Relaxed structures from a DFT study of the Σ51 (551)[1-10] symmetric tilt grain boundary in rock-salt TiN

They can include metastable forms and reference structures, such as a clean host or a free molecule. Learned potentials proposed many of the starting structures, and made any amorphous part.

One form of the boundary (80 N and 80 Ti atoms), relaxed in r2SCAN:
160
Lattice="5.9852 0 0 -1.4963 10.6857 0 0 0 24.3836" pbc="T T T"
Ti 1.494 6.495 0.111
Ti 4.493 6.494 0.078
N 1.51 4.394 0.492
N 4.474 4.393 0.492
Ti 1.494 2.296 0.817
Ti 4.49 2.301 0.814
N 1.498 0.227 1.068
N 4.488 0.23 1.07
Ti 0.001 8.832 1.281
Ti 2.99 8.833 1.278
N -0.004 6.684 1.539
N 2.995 6.687 1.534
Ti 0 4.54 1.904
Ti 2.992 4.561 2.059
N 0.001 2.52 2.359
N 2.992 2.532 2.366
Ti 0.003 0.47 2.564
Ti 2.988 0.496 2.602
N 1.497 9.031 2.723
N 4.487 9.026 2.721
Ti 1.505 6.84 2.989
Ti 4.477 6.86 2.988
N 1.453 4.791 3.419
N 4.535 4.792 3.416
Ti 4.466 2.744 3.962
Ti 1.52 2.762 3.968
N 1.499 0.66 4.116
N 4.485 0.676 4.118
Ti 0.001 9.237 4.165
Ti 2.993 9.284 4.151
N 0 7.072 4.336
N 2.993 7.163 4.307
Ti -0.006 4.94 4.78
Ti 0.004 0.775 5.618
N -0.003 2.96 5.574
Ti 2.996 0.775 5.696
N 2.99 2.96 5.741
Ti 1.497 7.336 5.651
Ti 4.49 7.336 5.663
N 1.497 9.327 5.661
N 4.489 9.327 5.654
Ti 2.986 4.94 6.535
N 2.992 7.072 6.979
N 0 7.163 7.008
N 1.493 0.676 7.197
N 4.492 0.66 7.199
Ti 2.994 9.237 7.15
Ti 0 9.284 7.163
Ti 4.513 2.762 7.347
Ti 1.473 2.744 7.353
N 1.543 4.792 7.899
N 4.445 4.791 7.896
Ti 4.497 6.84 8.326
Ti 1.484 6.86 8.327
N 1.495 9.026 8.593
N 4.49 9.031 8.592
Ti -0.005 0.496 8.713
Ti 2.996 0.47 8.751
N -0.001 2.532 8.949
N 2.993 2.52 8.956
Ti -0.001 4.561 9.256
Ti 2.993 4.54 9.411
N 0.003 6.687 9.781
N 2.989 6.684 9.775
Ti -0.002 8.833 10.037
Ti 2.993 8.832 10.034
N 1.495 0.23 10.245
N 4.49 0.227 10.247
Ti 1.498 2.301 10.501
Ti 4.487 2.296 10.498
N 1.482 4.393 10.823
N 4.502 4.394 10.823
Ti 1.5 6.494 11.237
Ti 4.486 6.495 11.204
N 1.495 8.588 11.524
N 4.49 8.589 11.524
Ti 0 0.003 11.741
Ti 1.496 10.683 11.766
N 0.001 2.098 11.983
N 2.992 2.097 11.982
Ti -0.004 4.191 12.269
Ti 2.995 4.191 12.303
N 0.015 6.293 12.684
N 2.979 6.292 12.684
Ti -0.001 8.384 13.005
Ti 2.995 8.39 13.009
N 0.001 10.456 13.261
N 2.991 10.458 13.26
Ti 1.499 1.853 13.47
Ti 4.488 1.854 13.473
N 1.493 3.999 13.726
N 4.493 4.001 13.731
Ti 4.489 6.146 14.096
Ti 1.497 6.125 14.25
N 1.497 8.153 14.558
N 4.488 8.166 14.55
Ti 1.501 10.19 14.794
Ti 4.486 10.215 14.756
N 0.002 1.659 14.913
N 2.992 1.655 14.914
Ti 0.012 3.826 15.18
Ti 2.984 3.846 15.181
N -0.046 5.894 15.608
N 3.036 5.895 15.611
Ti 0.023 7.941 16.154
Ti 2.969 7.923 16.16
Ti 1.496 1.402 16.343
N 0.004 10.009 16.31
N 2.99 10.025 16.308
Ti 4.488 1.449 16.356
N 1.496 3.523 16.499
N 4.489 3.613 16.527
Ti 4.495 5.746 16.972
N 0 1.359 17.846
Ti 2.992 3.349 17.843
N 4.492 7.726 17.766
Ti 4.485 9.911 17.81
N 2.992 1.359 17.852
Ti -0.001 3.349 17.855
N 1.499 7.726 17.932
Ti 1.492 9.911 17.888
Ti 1.503 5.746 18.726
N 4.489 3.523 19.2
N 1.497 3.613 19.171
Ti 1.495 1.449 19.342
Ti 4.489 1.402 19.355
N -0.003 10.025 19.391
N 2.996 10.009 19.389
Ti -0.024 7.923 19.539
Ti 3.016 7.941 19.544
N 0.044 5.895 20.088
N 2.946 5.894 20.091
Ti -0.008 3.846 20.518
Ti 3.005 3.826 20.518
N -0.001 1.655 20.784
N 2.994 1.659 20.785
Ti 1.493 10.215 20.943
Ti 4.494 10.19 20.905
N 1.496 8.166 21.148
N 4.49 8.153 21.141
Ti 4.49 6.125 21.448
Ti 1.496 6.146 21.603
N 1.5 4.001 21.967
N 4.486 3.999 21.972
Ti 1.496 1.854 22.225
Ti 4.491 1.853 22.229
N -0.002 10.458 22.438
N 2.994 10.456 22.437
Ti 0.002 8.39 22.69
Ti 2.991 8.384 22.693
N -0.014 6.292 23.015
N 3.007 6.293 23.014
Ti 0.003 4.191 23.395
Ti 2.989 4.191 23.429
N -0.001 2.097 23.716
N 2.993 2.098 23.715
Ti -1.496 10.683 23.932
Ti 2.992 0.003 23.958
N 1.497 8.589 24.174
N 4.488 8.588 24.175

One form of the boundary (80 N and 80 Ti atoms), relaxed in r2SCAN:
160
Lattice="5.9852 0 0 -1.4963 10.6857 0 0 0 24.649" pbc="T T T"
Ti 1.5 6.694 0.206
Ti 4.491 6.709 0.213
N 1.496 4.593 0.562
N 4.488 4.588 0.565
Ti 4.49 2.472 0.891
Ti 1.493 2.52 1.024
N 1.495 0.446 1.23
N 4.491 0.441 1.232
Ti -0.025 9.06 1.405
Ti 3.012 9.065 1.399
N 0.001 6.894 1.614
N 2.991 6.896 1.613
Ti -0.046 4.74 1.997
Ti 3.029 4.754 1.985
N 0.006 2.763 2.531
N 2.997 2.75 2.522
Ti 2.979 0.648 2.808
Ti 0.005 0.702 2.807
N 1.492 9.225 2.866
N 4.491 9.225 2.88
Ti 4.485 6.914 3.04
Ti 1.493 7.212 3
N 4.481 4.969 3.425
Ti 4.477 3.002 3.818
N 4.486 0.798 4.333
Ti 2.992 9.331 4.343
N 1.493 0.798 4.37
N -0.002 7.261 4.352
N 2.99 7.261 4.352
Ti 0 9.331 4.36
Ti 1.485 3.002 4.885
N 1.489 4.969 5.279
Ti 1.493 6.914 5.663
Ti 4.486 7.212 5.703
N 1.498 9.225 5.823
N 4.484 9.225 5.837
Ti -0.014 0.648 5.896
Ti 2.998 0.702 5.896
N 0.004 2.75 6.181
N 2.999 2.763 6.172
Ti 2.947 4.74 6.707
Ti 0.036 4.754 6.718
N -0.002 6.896 7.09
N 2.994 6.894 7.089
Ti 0.019 9.065 7.304
Ti 2.968 9.06 7.299
N 1.498 0.441 7.471
N 4.487 0.446 7.473
Ti 4.486 2.52 7.68
Ti 1.497 2.472 7.812
N 1.496 4.588 8.139
N 4.489 4.593 8.141
Ti 1.498 6.709 8.49
Ti 4.493 6.694 8.497
N 1.5 8.813 8.782
N 4.482 8.809 8.772
Ti 0.009 0.229 9.024
Ti 2.991 0.228 9.01
N -0.011 2.302 9.269
N 3.001 2.297 9.271
Ti -0.002 4.379 9.602
Ti 3.005 4.38 9.592
N -0.003 6.494 9.967
N 2.993 6.495 9.967
Ti -0.003 8.613 10.243
Ti 2.995 8.616 10.262
N 1.496 0 10.514
N 4.489 0 10.514
Ti 1.5 2.072 10.785
Ti 4.486 2.069 10.766
N 1.499 4.191 11.061
N 4.489 4.191 11.061
Ti 1.499 6.306 11.426
Ti 4.477 6.306 11.436
N 1.508 8.384 11.759
N 4.48 8.388 11.756
Ti 1.488 10.457 12.004
Ti 4.491 10.458 12.018
N -0.003 1.873 12.246
N 3 1.876 12.256
Ti -0.002 3.977 12.538
Ti 2.988 3.991 12.53
N 0.001 6.098 12.889
N 2.993 6.092 12.886
Ti -0.001 8.214 13.215
Ti 2.996 8.166 13.348
N -0.002 10.244 13.557
N 2.994 10.24 13.554
Ti 1.477 1.62 13.724
Ti 4.514 1.625 13.729
N 1.498 3.79 13.937
N 4.488 3.792 13.939
Ti 1.46 5.932 14.31
Ti 4.535 5.946 14.321
N 1.492 7.935 14.847
N 4.483 7.923 14.855
Ti 1.51 10.037 15.132
Ti 4.483 9.984 15.131
N -0.002 1.461 15.205
N 2.997 1.46 15.19
Ti 2.995 3.473 15.325
Ti 0.004 3.771 15.364
N 0.008 5.717 15.749
Ti 0.011 7.684 16.143
Ti 1.497 1.355 16.668
Ti 4.489 1.355 16.684
N 1.499 3.425 16.676
N 4.491 3.425 16.676
N 0.003 9.887 16.658
N 2.996 9.887 16.695
Ti 3.004 7.684 17.209
N 3 5.717 17.603
Ti 0.003 3.473 18.028
Ti 2.996 3.771 17.988
N 2.99 1.461 18.148
N 0.005 1.46 18.162
Ti 1.491 9.984 18.221
Ti 4.503 10.037 18.22
N 1.49 7.923 18.497
N 4.485 7.935 18.506
Ti 1.542 5.946 19.031
Ti 4.453 5.932 19.043
N 1.495 3.792 19.413
N 4.491 3.79 19.415
Ti 1.521 1.625 19.623
Ti 4.47 1.62 19.628
N 0.002 10.24 19.798
N 2.99 10.244 19.795
Ti 0.003 8.166 20.004
Ti 2.992 8.214 20.137
N 0 6.092 20.466
N 2.993 6.098 20.463
Ti -0.004 3.991 20.822
Ti 2.991 3.977 20.815
N 0.007 1.876 21.097
N 2.989 1.873 21.106
Ti 1.498 10.458 21.334
Ti 4.48 10.457 21.349
N 1.488 8.388 21.596
N 4.5 8.384 21.593
Ti 1.484 6.306 21.917
Ti 4.491 6.306 21.927
N 1.496 4.191 22.291
N 4.492 4.191 22.291
Ti 1.493 2.069 22.586
Ti 4.492 2.072 22.568
N 1.496 0 22.838
N 4.489 0 22.838
Ti 0.003 8.616 23.091
Ti 2.989 8.613 23.109
N 0 6.495 23.386
N 2.989 6.494 23.386
Ti 0.012 4.38 23.76
Ti 2.99 4.379 23.75
N 0.009 2.297 24.081
N 2.981 2.302 24.083
Ti -0.002 0.228 24.342
Ti 3.001 0.229 24.328
N 1.489 8.809 24.58
N 4.492 8.813 24.571

One form of the boundary (44 N and 44 Ti atoms), relaxed in r2SCAN:
88
Lattice="2.9926 0 0 -1.4963 10.6857 0 0 0 26.7895" pbc="T T T"
Ti 1.496 4.543 0.125
N 1.496 2.408 0.38
Ti 1.496 0.292 0.79
N 0 8.925 1.165
Ti 0 6.877 1.41
N 0 4.744 1.582
Ti 0 2.611 1.844
N 0 0.517 2.264
Ti 1.496 9.121 2.736
N 1.496 7.061 2.941
Ti 1.496 4.977 3.032
N 1.496 2.821 3.217
Ti 1.496 0.681 3.657
N 0 9.43 4.388
N 0 5.091 4.511
Ti 0 7.267 4.478
Ti 0 3.062 4.59
N 1.496 2.995 5.912
Ti 1.496 5.115 6.001
N 1.496 7.251 6.011
Ti 1.496 9.449 6.126
N 0 0.689 6.856
Ti 0 2.714 7.243
N 0 4.927 7.433
Ti 0 7.077 7.533
N 0 9.122 7.756
Ti 1.496 0.433 8.16
N 1.496 2.566 8.668
Ti 1.496 4.74 8.87
N 1.496 6.829 9.06
Ti 1.496 8.898 9.341
N 0 0.277 9.73
Ti 0 2.354 10.084
N 0 4.486 10.345
Ti 0 6.61 10.563
N 0 8.69 10.83
Ti 1.496 0.074 11.205
N 1.496 2.169 11.564
Ti 1.496 4.274 11.811
N 1.496 6.38 12.041
Ti 1.496 8.479 12.316
N 1.496 10.569 12.691
Ti 0 1.975 13.029
N 0 4.051 13.311
Ti 0 6.143 13.52
N 0 8.278 13.774
Ti 0 10.394 14.185
N 1.496 1.76 14.559
Ti 1.496 3.808 14.805
N 1.496 5.941 14.977
Ti 1.496 8.075 15.239
N 1.496 10.169 15.659
Ti 0 1.564 16.131
N 0 3.625 16.336
Ti 0 5.709 16.427
N 0 7.865 16.611
Ti 0 10.005 17.051
N 1.496 1.256 17.783
Ti 1.496 3.418 17.873
N 1.496 5.595 17.906
Ti 1.496 7.624 17.985
N 0 7.691 19.306
N 0 3.435 19.405
Ti 0 5.571 19.396
Ti 0 1.237 19.521
N 1.496 9.997 20.251
Ti 1.496 7.972 20.638
N 1.496 5.759 20.828
Ti 1.496 3.609 20.928
N 1.496 1.564 21.151
Ti 0 10.253 21.554
N 0 8.119 22.063
Ti 0 5.946 22.265
N 0 3.856 22.455
Ti 0 1.787 22.736
N 1.496 10.408 23.125
Ti 1.496 8.332 23.478
N 1.496 6.199 23.74
Ti 1.496 4.076 23.958
N 1.496 1.996 24.224
Ti 0 10.611 24.6
N 0 8.517 24.958
Ti 0 6.411 25.205
N 0 4.306 25.435
Ti 0 2.207 25.711
N 0 0.117 26.086
Ti 1.496 8.71 26.423
N 1.496 6.635 26.706

One form of the boundary (40 N and 40 Ti atoms), relaxed in r2SCAN:
80
Lattice="2.9926 0 0 -1.4963 10.6857 0 0 0 24.7188" pbc="T T T"
Ti 1.496 4.283 0.167
N 1.496 2.207 0.498
Ti 1.496 0.136 0.773
N 0 8.72 1.016
Ti 0 6.601 1.295
N 0 4.502 1.615
Ti 0 2.417 2.011
N 0 0.358 2.301
Ti 1.496 8.967 2.504
N 1.496 6.809 2.717
Ti 1.496 4.683 3.125
N 1.496 2.658 3.555
Ti 1.496 0.6 3.87
N 0 9.143 3.956
Ti 0 6.917 4.162
N 0 4.931 4.427
Ti 0 3.024 5.078
N 0 0.79 5.409
Ti 1.496 9.326 5.394
N 1.496 7.202 5.504
Ti 0 7.294 6.851
N 0 9.293 6.921
Ti 1.496 0.619 6.952
N 0 3.447 6.998
Ti 1.496 4.716 7.764
N 1.496 6.943 8.212
Ti 1.496 9.179 8.444
N 0 0.584 8.533
Ti 0 2.612 8.927
N 0 4.704 9.291
Ti 0 6.758 9.59
N 0 8.899 9.889
Ti 1.496 0.331 10.078
N 1.496 2.392 10.398
Ti 1.496 4.458 10.715
N 1.496 6.585 11.067
Ti 1.496 8.723 11.357
N 0 0.095 11.611
Ti 0 2.157 11.895
N 0 4.28 12.185
Ti 0 6.403 12.526
N 0 8.479 12.857
Ti 0 10.55 13.132
N 1.496 1.965 13.376
Ti 1.496 4.085 13.654
N 1.496 6.183 13.975
Ti 1.496 8.269 14.37
N 1.496 10.328 14.66
Ti 0 1.718 14.863
N 0 3.877 15.076
Ti 0 6.003 15.484
N 0 8.028 15.914
Ti 0 10.086 16.23
N 1.496 1.543 16.315
Ti 1.496 3.769 16.521
N 1.496 5.755 16.787
Ti 1.496 7.662 17.438
Ti 0 1.36 17.754
N 1.496 9.896 17.768
N 0 3.484 17.863
Ti 1.496 3.391 19.21
N 1.496 1.393 19.28
Ti 0 10.066 19.311
N 1.496 7.238 19.358
Ti 0 5.97 20.124
N 0 3.742 20.572
Ti 0 1.507 20.803
N 1.496 10.101 20.892
Ti 1.496 8.073 21.286
N 1.496 5.982 21.65
Ti 1.496 3.928 21.95
N 1.496 1.787 22.248
Ti 0 10.355 22.438
N 0 8.294 22.757
Ti 0 6.228 23.074
N 0 4.1 23.426
Ti 0 1.962 23.716
N 1.496 10.591 23.971
Ti 1.496 8.529 24.255
N 1.496 6.405 24.544

One form of the boundary (42 N and 42 Ti atoms), relaxed in r2SCAN:
84
Lattice="2.9926 0 0 -1.4963 10.6857 0 0 0 26.6959" pbc="T T T"
Ti 1.496 4.069 0.179
N 1.496 1.999 0.42
Ti 0 10.618 0.781
N 0 8.523 1.179
Ti 0 6.417 1.451
N 0 4.299 1.65
Ti 0 2.196 1.936
N 0 0.111 2.27
Ti 1.496 8.73 2.655
N 1.496 6.649 2.933
Ti 1.496 4.548 3.129
N 1.496 2.395 3.367
Ti 1.496 0.264 3.813
N 0 8.959 4.219
Ti 0 6.922 4.431
N 0 4.746 4.569
Ti 0 2.507 4.824
N 0 0.509 5.145
N 1.496 7.091 5.932
Ti 1.496 9.306 5.874
Ti 1.496 4.949 5.991
N 1.496 2.844 6.152
Ti 0 7.076 7.426
N 0 9.246 7.437
Ti 0 2.998 7.505
N 0 4.991 7.475
N 1.496 2.835 8.863
Ti 1.496 9.16 8.944
Ti 1.496 5.036 8.961
N 1.496 7.161 8.982
Ti 0 2.804 10.207
N 0 4.877 10.409
Ti 0 7.078 10.534
N 0 9.17 10.648
Ti 1.496 0.449 11.266
N 1.496 2.57 11.625
Ti 1.496 4.693 11.859
N 1.496 6.808 12.019
Ti 1.496 8.898 12.233
N 0 0.285 12.661
Ti 0 2.376 13.043
N 0 4.488 13.328
Ti 0 6.617 13.527
N 0 8.687 13.768
Ti 1.496 0.068 14.129
N 1.496 2.163 14.527
Ti 1.496 4.268 14.799
N 1.496 6.386 14.998
Ti 1.496 8.49 15.284
N 1.496 10.574 15.618
Ti 0 1.956 16.003
N 0 4.036 16.281
Ti 0 6.137 16.477
N 0 8.291 16.715
Ti 0 10.421 17.16
N 1.496 1.727 17.567
Ti 1.496 3.764 17.779
N 1.496 5.939 17.917
Ti 1.496 8.179 18.172
N 1.496 10.176 18.493
Ti 0 1.38 19.222
N 0 3.595 19.279
Ti 0 5.736 19.339
N 0 7.842 19.5
N 1.496 1.44 20.785
Ti 1.496 3.61 20.774
N 1.496 5.695 20.823
Ti 1.496 7.687 20.853
N 0 7.851 22.211
Ti 0 1.526 22.292
N 0 3.524 22.33
Ti 0 5.65 22.309
Ti 1.496 7.882 23.555
N 1.496 5.809 23.756
Ti 1.496 3.607 23.882
N 1.496 1.516 23.996
Ti 0 10.237 24.614
N 0 8.116 24.973
Ti 0 5.993 25.207
N 0 3.878 25.367
Ti 0 1.788 25.581
N 1.496 10.4 26.009
Ti 1.496 8.31 26.391
N 1.496 6.198 26.676

The cleaved cell (80 N and 80 Ti atoms, net moment 0.9 μB), relaxed in r2SCAN:
160
Lattice="5.9852 0 0 -1.4963 10.6857 0 0 0 37.3836" pbc="T T F"
N -0.035 7.344 6.245
N 1.509 0.63 6.742
Ti 0.05 9.26 6.66
Ti 1.493 2.638 7.192
N 1.485 4.714 7.276
Ti 1.347 6.697 7.465
Ti 4.585 7.042 7.585
N 1.47 9.036 7.877
N 4.522 9.025 7.877
Ti 0.089 0.411 8.26
Ti 2.923 0.434 8.262
N 0.022 2.484 8.418
N 2.969 2.503 8.415
Ti 0.033 4.528 8.749
Ti 2.956 4.573 8.709
N 2.975 6.697 8.935
N -0.003 6.674 8.984
Ti 2.969 8.797 9.242
Ti 0.009 8.763 9.441
N 4.492 0.186 9.641
N 1.5 0.195 9.666
Ti 4.486 2.294 9.796
Ti 1.495 2.29 10.021
N 1.5 4.402 10.172
N 4.482 4.393 10.174
Ti 1.513 6.502 10.464
Ti 4.48 6.484 10.468
N 1.519 8.564 10.85
N 4.472 8.56 10.844
Ti 1.507 10.643 11.131
Ti 4.478 10.646 11.121
N -0.018 2.079 11.388
N 3.014 2.081 11.385
Ti 3 4.198 11.642
Ti -0.012 4.201 11.657
N 0.015 6.284 11.982
N 2.979 6.285 11.981
Ti 3.007 8.356 12.309
Ti -0.012 8.349 12.376
N 0.006 10.429 12.627
N 2.989 10.427 12.625
Ti 4.493 1.851 12.831
Ti 1.499 1.821 12.87
N 1.498 3.991 13.08
N 4.487 3.995 13.083
Ti 4.491 6.122 13.437
Ti 1.489 6.11 13.587
N 1.502 8.132 13.897
N 4.486 8.142 13.89
Ti 4.493 10.192 14.123
Ti 1.497 10.161 14.161
N -0.003 1.638 14.284
N 2.999 1.632 14.285
Ti 0.014 3.814 14.54
Ti 2.984 3.843 14.534
N -0.046 5.879 14.94
N 3.034 5.877 14.942
Ti 3.002 7.906 15.439
Ti 0.031 7.904 15.532
Ti 1.498 1.389 15.708
Ti 4.49 1.427 15.718
N 0.009 9.986 15.667
N 2.992 10.006 15.665
N 1.498 3.511 15.858
N 4.488 3.596 15.881
Ti 4.49 5.737 16.326
N 4.489 7.705 17.111
N 0 1.343 17.206
N 2.996 1.344 17.212
Ti 0.001 3.342 17.213
Ti 2.992 3.343 17.204
Ti 1.499 9.882 17.244
Ti 4.493 9.885 17.168
N 1.497 7.708 17.299
Ti 1.494 5.744 18.097
N 1.495 3.607 18.531
N 4.49 3.52 18.556
Ti 1.498 1.429 18.694
Ti 4.49 1.388 18.706
N 0 10.008 18.75
N 3.001 9.989 18.748
Ti 3.026 7.919 18.876
Ti -0.007 7.916 18.951
N 0.042 5.887 19.469
N 2.945 5.888 19.47
Ti -0.01 3.846 19.878
Ti 3.005 3.821 19.873
N 0 1.639 20.13
N 2.993 1.642 20.132
Ti 1.496 10.197 20.302
Ti 4.494 10.172 20.27
N 4.488 8.142 20.523
N 1.493 8.155 20.527
Ti 4.486 6.122 20.826
Ti 1.498 6.138 20.986
N 1.495 3.996 21.328
N 4.488 3.996 21.331
Ti 1.497 1.845 21.575
Ti 4.488 1.838 21.577
N -0.002 10.438 21.794
N 2.996 10.437 21.792
Ti 0.003 8.37 22.094
Ti 2.984 8.365 22.067
N -0.016 6.289 22.414
N 3.007 6.288 22.418
Ti -0.003 4.203 22.766
Ti 2.99 4.2 22.759
N 0.004 2.08 23.039
N 2.988 2.081 23.038
Ti 4.485 10.646 23.278
Ti 1.499 10.652 23.29
N 1.494 8.572 23.578
N 4.492 8.573 23.578
Ti 1.494 6.498 23.902
Ti 4.485 6.498 23.869
N 1.494 4.404 24.231
N 4.488 4.402 24.235
Ti 1.499 2.3 24.52
Ti 4.488 2.287 24.474
N 1.493 0.187 24.78
N 4.49 0.19 24.779
Ti 0.013 8.777 25.102
Ti 2.987 8.771 25.057
N -0.005 6.702 25.405
N 2.993 6.702 25.403
Ti 0.008 4.614 25.698
Ti 2.98 4.616 25.684
N 0.018 2.508 25.973
N 2.973 2.507 25.971
Ti 0.01 0.405 26.267
Ti 2.982 0.407 26.269
N 1.478 8.991 26.562
N 4.513 8.996 26.555
Ti 1.486 6.896 26.916
Ti 4.503 6.923 26.941
N 1.489 4.813 27.181
N 4.492 4.826 27.183
Ti 4.487 2.719 27.352
Ti 1.492 2.729 27.575
N 1.5 0.619 27.749
N 4.491 0.626 27.721
Ti 3.002 9.192 27.951
Ti -0.027 9.224 28.145
N 2.988 7.097 28.399
N -0.017 7.121 28.451
Ti 3.025 4.953 28.613
Ti -0.038 4.995 28.654
N -0.023 2.933 28.957
N 3.01 2.913 28.952
Ti 3.08 0.841 29.121
Ti -0.072 0.866 29.121
N 1.531 9.454 29.513
N 4.461 9.472 29.515
Ti 1.591 7.469 29.798
Ti 4.338 7.11 29.921
N 4.474 5.136 30.097
Ti 4.482 3.071 30.178
N 4.5 1.061 30.64
Ti 3.043 9.688 30.731
N 2.957 7.77 31.138
